Relaxed structures from a DFT study of these cases:
- interstitial H in Nb (Im-3m)
- off-center H on Nb's site in Nb (Im-3m)

They can include metastable forms and reference structures, such as a clean host or a free molecule. Learned potentials proposed many of the starting structures, and made any amorphous part.

A periodic cell (1 H and 216 Nb atoms), relaxed in r2SCAN:
217
Lattice="-9.9131 9.9131 9.9131 9.9131 -9.9131 9.9131 9.9131 9.9131 -9.9131" pbc="T T T"
Nb 6.611 6.608 -6.608
Nb 9.917 6.607 -6.607
Nb 13.213 6.607 -6.607
Nb 6.606 9.912 -6.608
Nb 4.957 4.957 -4.955
Nb 8.263 4.957 -4.955
Nb 11.565 4.958 -4.956
Nb 4.959 8.262 -4.955
Nb 8.266 8.265 -4.957
Nb 4.957 11.565 -4.957
Nb 6.609 3.301 -3.299
Nb 9.912 3.306 -3.304
Nb 13.218 3.306 -3.304
Nb 16.522 3.301 -3.299
Nb 3.305 6.615 -3.303
Nb 6.611 6.609 -3.303
Nb 9.914 6.609 -3.304
Nb 3.305 9.914 -3.304
Nb 6.609 9.914 -3.305
Nb 6.607 13.216 -3.307
Nb 11.565 1.656 -1.653
Nb 8.261 4.956 -1.651
Nb 11.565 4.958 -1.652
Nb 1.652 8.263 -1.653
Nb 4.958 8.262 -1.652
Nb 8.261 8.26 -1.653
Nb 11.565 8.259 -1.652
Nb 1.652 11.565 -1.652
Nb 4.956 11.565 -1.653
Nb 8.259 11.563 -1.651
Nb 4.955 14.863 -1.652
Nb 4.958 4.959 -1.648
Nb 9.917 0.002 0
Nb 13.213 0.002 0
H 1.652 0.826 0
Nb 3.316 3.323 0
Nb 6.611 3.301 0
Nb 9.913 3.307 0
Nb 13.217 3.307 0
Nb 16.52 3.301 0
Nb 3.307 6.614 0
Nb 6.609 6.607 0
Nb 9.913 6.607 0
Nb 0 9.913 0
Nb 3.304 9.913 0
Nb 6.608 9.912 0
Nb 9.912 9.909 0
Nb 0 13.215 0
Nb 3.305 13.215 0
Nb 6.608 13.212 0
Nb 3.307 16.514 0
Nb 4.958 4.959 1.648
Nb 11.565 -1.649 1.653
Nb 4.966 1.648 1.651
Nb 18.165 1.648 1.651
Nb 1.652 1.691 1.715
Nb 8.265 1.651 1.653
Nb 11.565 1.656 1.653
Nb 14.865 1.651 1.653
Nb 1.652 4.964 1.655
Nb 8.261 4.956 1.651
Nb 11.565 4.958 1.652
Nb 1.652 8.263 1.653
Nb 4.958 8.262 1.652
Nb 8.261 8.26 1.653
Nb 11.565 8.259 1.652
Nb -1.652 11.565 1.653
Nb 1.652 11.565 1.652
Nb 4.956 11.565 1.653
Nb 8.259 11.563 1.651
Nb -1.651 14.863 1.652
Nb 1.652 14.864 1.654
Nb 4.955 14.863 1.652
Nb 1.652 18.156 1.663
Nb 6.607 -3.305 3.305
Nb 9.914 -3.301 3.305
Nb 13.217 -3.301 3.305
Nb 0.001 0.005 3.313
Nb 3.304 0.005 3.313
Nb 6.611 -0.001 3.305
Nb 9.914 0.002 3.306
Nb 13.216 0.002 3.306
Nb -0.004 3.319 3.323
Nb 3.309 3.319 3.323
Nb 6.609 3.301 3.299
Nb 9.912 3.306 3.304
Nb 13.218 3.306 3.304
Nb 16.522 3.301 3.299
Nb 0 6.615 3.303
Nb 3.305 6.615 3.303
Nb 6.611 6.609 3.302
Nb 9.914 6.609 3.304
Nb -3.305 9.914 3.305
Nb -0.001 9.914 3.304
Nb 3.305 9.914 3.304
Nb 6.609 9.914 3.305
Nb -3.303 13.216 3.307
Nb 0.001 13.216 3.306
Nb 3.304 13.216 3.306
Nb 6.607 13.216 3.307
Nb 11.565 -4.945 4.948
Nb 4.955 -4.957 4.958
Nb 8.261 -4.956 4.958
Nb 8.258 -1.651 4.958
Nb 1.652 -1.648 4.958
Nb 4.952 -1.648 4.956
Nb 11.565 -1.647 4.957
Nb -1.653 1.653 4.959
Nb 1.652 1.662 4.973
Nb 4.957 1.653 4.959
Nb 8.26 1.652 4.956
Nb 11.565 1.654 4.957
Nb -1.653 4.957 4.955
Nb 1.652 4.968 4.965
Nb 4.957 4.957 4.955
Nb 8.263 4.957 4.955
Nb 11.565 4.958 4.956
Nb -1.655 8.262 4.955
Nb 1.652 8.266 4.956
Nb 4.959 8.262 4.955
Nb 8.266 8.265 4.957
Nb -4.956 11.566 4.954
Nb -1.653 11.565 4.957
Nb 1.652 11.567 4.956
Nb 4.957 11.565 4.957
Nb 3.303 -3.304 6.609
Nb 6.607 -3.304 6.611
Nb 9.913 -3.298 6.61
Nb -0.001 0.002 6.613
Nb 3.305 0.002 6.613
Nb 6.608 0.001 6.608
Nb 9.913 0.001 6.609
Nb -0.001 3.307 6.616
Nb 3.305 3.307 6.616
Nb 6.61 3.303 6.606
Nb 9.914 3.303 6.607
Nb 13.217 3.303 6.607
Nb -3.306 6.608 6.608
Nb 0 6.612 6.608
Nb 3.304 6.612 6.608
Nb 6.611 6.608 6.608
Nb 9.917 6.607 6.607
Nb 13.213 6.607 6.607
Nb -3.302 9.912 6.608
Nb 0.001 9.916 6.607
Nb 3.303 9.916 6.607
Nb 6.606 9.912 6.608
Nb 11.565 8.243 8.25
Nb 4.957 -4.957 8.262
Nb 8.259 -4.954 8.265
Nb 11.565 -4.949 8.258
Nb 4.956 -1.653 8.26
Nb 8.259 -1.651 8.262
Nb 4.959 1.65 8.262
Nb 1.652 1.65 8.265
Nb 8.262 1.652 8.26
Nb -1.653 4.953 8.261
Nb 1.652 4.959 8.264
Nb 4.957 4.953 8.261
Nb 8.262 4.95 8.261
Nb 11.565 4.951 8.259
Nb -4.938 8.246 8.257
Nb 8.243 8.246 8.257
Nb -1.645 8.258 8.26
Nb 1.652 8.264 8.26
Nb 4.949 8.258 8.26
Nb -4.948 11.561 8.262
Nb -1.648 11.564 8.26
Nb 4.952 11.564 8.26
Nb 8.252 11.561 8.262
Nb 9.902 -6.591 9.913
Nb 3.304 -3.306 9.913
Nb 6.608 -3.306 9.913
Nb 9.911 -3.299 9.913
Nb 3.305 -0.004 9.913
Nb 6.609 -0.002 9.913
Nb -0.001 3.302 9.913
Nb 3.305 3.302 9.913
Nb 6.61 3.299 9.913
Nb -3.296 6.597 9.913
Nb 0.004 6.607 9.913
Nb 3.301 6.607 9.913
Nb 6.601 6.597 9.913
Nb 9.91 6.601 9.913
Nb -6.546 9.874 9.913
Nb -3.288 9.904 9.913
Nb 6.592 9.904 9.913
Nb 9.85 9.874 9.913
Nb 4.957 -4.957 11.564
Nb 8.259 -4.954 11.561
Nb 4.956 -1.653 11.566
Nb 8.259 -1.651 11.565
Nb 4.959 1.65 11.564
Nb 1.652 1.65 11.561
Nb -1.653 4.953 11.565
Nb 1.652 4.959 11.562
Nb 4.957 4.953 11.565
Nb -4.938 8.246 11.57
Nb 8.243 8.246 11.57
Nb -1.645 8.258 11.566
Nb 4.949 8.258 11.566
Nb 3.303 -3.304 13.218
Nb 6.607 -3.304 13.216
Nb -0.001 0.002 13.213
Nb 3.305 0.002 13.213
Nb -0.001 3.307 13.21
Nb 3.305 3.307 13.21
Nb 4.955 -4.957 14.868
Nb 1.652 -1.648 14.868
Nb 4.952 -1.648 14.87
Nb -1.653 1.653 14.867
Nb 1.652 1.662 14.853
Nb 0.001 0.005 16.513
Nb 3.304 0.005 16.513
Nb -0.004 3.319 16.504
Nb 3.309 3.319 16.504
Nb 1.652 1.691 18.111

A periodic cell (1 H and 215 Nb atoms), relaxed in r2SCAN:
216
Lattice="-9.9131 9.9131 9.9131 9.9131 -9.9131 9.9131 9.9131 9.9131 -9.9131" pbc="T T T"
Nb 8.322 11.5 -8.322
Nb 9.913 6.628 -6.628
Nb 6.625 9.909 -6.625
Nb 6.612 13.204 -6.612
Nb 8.263 4.961 -4.96
Nb 11.564 4.961 -4.96
Nb 4.96 8.258 -4.96
Nb 8.254 8.253 -4.98
Nb 4.959 11.559 -4.959
Nb 8.252 11.569 -4.983
Nb 4.956 14.865 -4.956
Nb 9.913 3.301 -3.299
Nb 3.302 6.599 -3.302
Nb 6.61 6.608 -3.31
Nb 9.913 6.616 -3.313
Nb 13.216 6.608 -3.31
Nb 3.301 9.912 -3.301
Nb 6.614 9.91 -3.311
Nb 3.302 13.222 -3.302
Nb 6.61 13.213 -3.31
Nb 3.299 16.524 -3.299
Nb 8.26 1.654 -1.652
Nb 11.567 1.654 -1.652
Nb 1.657 4.952 -1.657
Nb 8.258 4.957 -1.654
Nb 11.568 4.957 -1.654
Nb 1.655 8.27 -1.655
Nb 4.958 8.256 -1.654
Nb 8.261 8.261 -1.653
Nb 1.654 11.57 -1.654
Nb 4.959 11.567 -1.654
Nb 1.659 14.892 -1.659
Nb 4.95 4.948 -1.65
Nb 1.589 18.231 -1.589
Nb 3.354 -0.001 0
Nb 6.61 0.002 0
Nb 9.913 0.002 0
Nb 13.216 0.002 0
Nb 16.472 -0.001 0
H 0 1.436 0
Nb 3.283 3.288 0
Nb 6.596 3.3 0
Nb 9.913 3.31 0
Nb 13.23 3.3 0
Nb 0 3.381 0
Nb 0 6.642 0
Nb 3.301 6.605 0
Nb 6.612 6.61 0
Nb 9.913 6.608 0
Nb 0 9.927 0
Nb 3.311 9.917 0
Nb 6.609 9.912 0
Nb 0 13.216 0
Nb 3.302 13.227 0
Nb 0 16.473 0
Nb 1.591 1.587 1.591
Nb 4.95 4.948 1.65
Nb -1.589 18.231 1.589
Nb 1.589 18.231 1.589
Nb 4.933 -1.66 1.659
Nb 8.26 -1.652 1.652
Nb 11.566 -1.652 1.652
Nb 14.893 -1.66 1.659
Nb 4.93 1.656 1.661
Nb 8.26 1.654 1.652
Nb 11.567 1.654 1.652
Nb 14.896 1.656 1.661
Nb -1.657 4.952 1.657
Nb 1.657 4.952 1.657
Nb 8.258 4.957 1.654
Nb 11.568 4.957 1.654
Nb -1.655 8.27 1.655
Nb 1.655 8.27 1.655
Nb 4.958 8.256 1.654
Nb 8.261 8.261 1.653
Nb -1.654 11.57 1.654
Nb 1.654 11.57 1.654
Nb 4.959 11.567 1.654
Nb -1.659 14.892 1.659
Nb 1.659 14.892 1.659
Nb 9.913 -3.303 3.301
Nb 3.288 -0.004 3.288
Nb 6.602 -0.003 3.3
Nb 9.913 -0.001 3.304
Nb 13.225 -0.003 3.3
Nb 0 3.288 3.283
Nb 3.301 3.291 3.301
Nb 6.603 3.3 3.303
Nb 9.913 3.301 3.299
Nb 13.223 3.3 3.303
Nb -3.302 6.599 3.302
Nb 0 6.605 3.301
Nb 3.302 6.599 3.302
Nb 6.61 6.608 3.31
Nb 9.913 6.616 3.313
Nb 13.216 6.608 3.31
Nb -3.301 9.912 3.301
Nb 0 9.917 3.311
Nb 3.301 9.912 3.301
Nb 6.614 9.91 3.311
Nb -3.302 13.222 3.302
Nb 0 13.227 3.302
Nb 3.302 13.222 3.302
Nb 6.61 13.213 3.31
Nb -3.299 16.524 3.299
Nb 3.299 16.524 3.299
Nb 0 -0.001 3.354
Nb 1.659 -1.66 4.933
Nb 1.661 1.656 4.93
Nb 8.263 -4.965 4.963
Nb 11.563 -4.965 4.963
Nb 4.953 -1.655 4.953
Nb 8.259 -1.657 4.955
Nb 11.567 -1.657 4.955
Nb 4.955 1.646 4.955
Nb 8.259 1.654 4.955
Nb 11.567 1.654 4.955
Nb -1.65 4.948 4.95
Nb 1.65 4.948 4.95
Nb 4.957 4.952 4.957
Nb 8.263 4.961 4.96
Nb 11.564 4.961 4.96
Nb -4.96 8.258 4.96
Nb -1.654 8.256 4.958
Nb 1.654 8.256 4.958
Nb 4.96 8.258 4.96
Nb 8.254 8.253 4.98
Nb -4.959 11.559 4.959
Nb -1.654 11.567 4.959
Nb 1.654 11.567 4.959
Nb 4.959 11.559 4.959
Nb 8.252 11.569 4.983
Nb -4.956 14.865 4.956
Nb 4.956 14.865 4.956
Nb 9.913 -6.625 6.63
Nb 6.611 -3.314 6.611
Nb 9.913 -3.308 6.612
Nb 0 0.002 6.61
Nb 3.3 -0.003 6.602
Nb 6.612 -0.001 6.612
Nb 9.913 0.004 6.602
Nb 0 3.3 6.596
Nb 3.303 3.3 6.603
Nb 6.611 3.309 6.611
Nb 9.913 3.314 6.611
Nb -3.31 6.608 6.61
Nb 0 6.61 6.612
Nb 3.31 6.608 6.61
Nb 6.614 6.61 6.614
Nb 9.913 6.628 6.628
Nb -6.625 9.909 6.625
Nb -3.311 9.91 6.614
Nb 0 9.912 6.609
Nb 3.311 9.91 6.614
Nb 6.625 9.909 6.625
Nb -6.612 13.204 6.612
Nb -3.31 13.213 6.61
Nb 3.31 13.213 6.61
Nb 6.612 13.204 6.612
Nb 4.963 -4.965 8.263
Nb 8.256 -4.961 8.256
Nb 1.652 -1.652 8.26
Nb 4.955 -1.657 8.259
Nb 8.258 -1.643 8.258
Nb -1.652 1.654 8.26
Nb 1.652 1.654 8.26
Nb 4.955 1.654 8.259
Nb 8.259 1.657 8.259
Nb -4.96 4.961 8.263
Nb -1.654 4.957 8.258
Nb 1.654 4.957 8.258
Nb 4.96 4.961 8.263
Nb 8.254 4.979 8.254
Nb -4.98 8.253 8.254
Nb -1.653 8.261 8.261
Nb 1.653 8.261 8.261
Nb 4.98 8.253 8.254
Nb 8.324 8.318 8.324
Nb -8.322 11.5 8.322
Nb 8.322 11.5 8.322
Nb -4.983 11.569 8.252
Nb 4.983 11.569 8.252
Nb 6.63 -6.625 9.913
Nb 3.301 -3.303 9.913
Nb 6.612 -3.308 9.913
Nb 0 0.002 9.913
Nb 3.304 -0.001 9.913
Nb 6.602 0.004 9.913
Nb -3.299 3.301 9.913
Nb 0 3.31 9.913
Nb 3.299 3.301 9.913
Nb 6.611 3.314 9.913
Nb -6.628 6.628 9.913
Nb -3.313 6.616 9.913
Nb 0 6.608 9.913
Nb 3.313 6.616 9.913
Nb 6.628 6.628 9.913
Nb 4.963 -4.965 11.563
Nb 1.652 -1.652 11.566
Nb 4.955 -1.657 11.567
Nb -1.652 1.654 11.567
Nb 1.652 1.654 11.567
Nb 4.955 1.654 11.567
Nb -4.96 4.961 11.564
Nb -1.654 4.957 11.568
Nb 1.654 4.957 11.568
Nb 4.96 4.961 11.564
Nb 0 0.002 13.216
Nb 3.3 -0.003 13.225
Nb 0 3.3 13.23
Nb 3.303 3.3 13.223
Nb -3.31 6.608 13.216
Nb 3.31 6.608 13.216
Nb 1.659 -1.66 14.893
Nb 1.661 1.656 14.896
Nb 0 -0.001 16.472
